Relaxed crystal structures

YbZn2As2 (P-3m1), relaxed in r2SCAN:
{"group": "P-3m1", "cell": {"a": 4.155, "c": 6.795}, "sites": [["Yb", "1a", 0, 0, 0], ["Zn", "2d", "1/3", "2/3", 0.3644], ["As", "2d", "1/3", "2/3", 0.7448]]}

Ca2Zn2As3 (C2/m), relaxed in r2SCAN:
{"group": "C2/m", "cell": {"a": 15.566, "b": 4.175, "c": 11.545, "beta": 125.98}, "sites": [["Ca", "4i", 0.108, 0, 0.4536], ["Ca", "4i", 0.2341, 0, 0.8347], ["Zn", "4i", 0.0882, 0, 0.1549], ["Zn", "4i", 0.4574, 0, 0.1874], ["As", "4i", 0.1178, 0, 0.9644], ["As", "4i", 0.3447, 0, 0.6936], ["As", "4i", 0.4181, 0, 0.3749]]}
